Relaxed surfaces of PtTl (P63/mmc)

Miller indices refer to the conventional cell with roughly a = 4.2 Å, c = 5.6 Å. A slab's termination, or an adsorbate's site, needn't be the most stable one. Unless it was free, the lattice is the bulk crystal's, which may come from another functional.

A (10-10) slab (6 Pt and 6 Tl atoms), relaxed in r2SCAN:
12
Lattice="4.2545 0 0 0 5.5514 0 0 0 24.2255" pbc="T T F"
Tl 0 4.164 7.382
Pt 2.127 0.028 8.463
Pt 2.127 2.748 8.463
Tl 0 1.388 9.672
Tl 2.127 4.164 10.88
Pt 0 0 12.113
Pt 0 2.776 12.113
Tl 2.127 1.388 13.345
Tl 0 4.164 14.554
Pt 2.127 2.803 15.762
Pt 2.127 5.524 15.762
Tl 0 1.388 16.843

A (10-10) slab with H added as an adsorbate (1 H, 12 Pt and 12 Tl atoms), relaxed in r2SCAN with the first 14 atoms held:
25
Lattice="4.2545 5.5514 0 -4.2545 5.5514 0 0 0 24.2255" pbc="T T F"
Tl 0 4.164 6.132
Tl 0 9.715 6.132
Pt -2.127 5.579 7.213
Pt 2.127 5.579 7.213
Pt -2.127 8.299 7.213
Pt 2.127 8.299 7.213
Tl 0 1.388 8.422
Tl 0 6.939 8.422
Tl -2.127 4.164 9.63
Tl 2.127 4.164 9.63
Pt 0 0 10.863
Pt 0 2.776 10.863
Pt 0 5.551 10.863
Pt 0 8.327 10.863
Tl -2.127 6.917 12.103
Tl 2.127 6.962 12.103
Tl 0.019 4.164 13.298
Tl -0.017 9.715 13.299
Pt 2.128 2.792 14.488
Pt 2.128 5.535 14.488
Pt -2.126 2.775 14.601
Pt -2.126 5.552 14.601
Tl 0.001 1.388 15.646
H -2.123 4.164 15.632
Tl 0.001 6.939 15.646

A (10-10) slab with S added as an adsorbate (12 Pt, 1 S and 12 Tl atoms), relaxed in r2SCAN with the first 14 atoms held:
25
Lattice="4.2545 5.5514 0 -4.2545 5.5514 0 0 0 24.2255" pbc="T T F"
Tl 0 4.164 6.132
Tl 0 9.715 6.132
Pt -2.127 5.579 7.213
Pt 2.127 5.579 7.213
Pt -2.127 8.299 7.213
Pt 2.127 8.299 7.213
Tl 0 1.388 8.422
Tl 0 6.939 8.422
Tl -2.127 4.164 9.63
Tl 2.127 4.164 9.63
Pt 0 0 10.863
Pt 0 2.776 10.863
Pt 0 5.551 10.863
Pt 0 8.327 10.863
Tl -2.127 6.894 12.14
Tl 2.127 6.985 12.14
Tl 0.047 4.164 13.302
Tl -0.047 9.715 13.302
Pt 2.127 2.796 14.54
Pt 2.127 5.531 14.54
Pt -2.127 5.575 14.6
Pt 2.127 8.304 14.6
Tl 0 1.388 15.754
Tl 0 6.939 15.754
S -2.127 4.164 16.419

A (10-10) slab with S added as an adsorbate (12 Pt, 1 S and 12 Tl atoms), relaxed in r2SCAN with the first 14 atoms held:
25
Lattice="4.2545 5.5514 0 -4.2545 5.5514 0 0 0 24.2255" pbc="T T F"
Tl 0 4.164 6.132
Tl 0 9.715 6.132
Pt -2.127 5.579 7.213
Pt 2.127 5.579 7.213
Pt -2.127 8.299 7.213
Pt 2.127 8.299 7.213
Tl 0 1.388 8.422
Tl 0 6.939 8.422
Tl -2.127 4.164 9.63
Tl 2.127 4.164 9.63
Pt 0 0 10.863
Pt 0 2.776 10.863
Pt 0 5.551 10.863
Pt 0 8.327 10.863
Tl -2.157 6.838 12.31
Tl 2.097 7.041 12.31
Tl 0.004 4.164 13.117
Tl -0.475 9.715 13.251
Pt 1.845 2.686 14.808
Pt 1.845 5.641 14.808
Pt -1.263 2.557 14.971
Pt -1.263 5.77 14.971
Tl -3.929 5.922 15.937
Tl 0.326 7.956 15.937
S 0.242 4.164 15.97
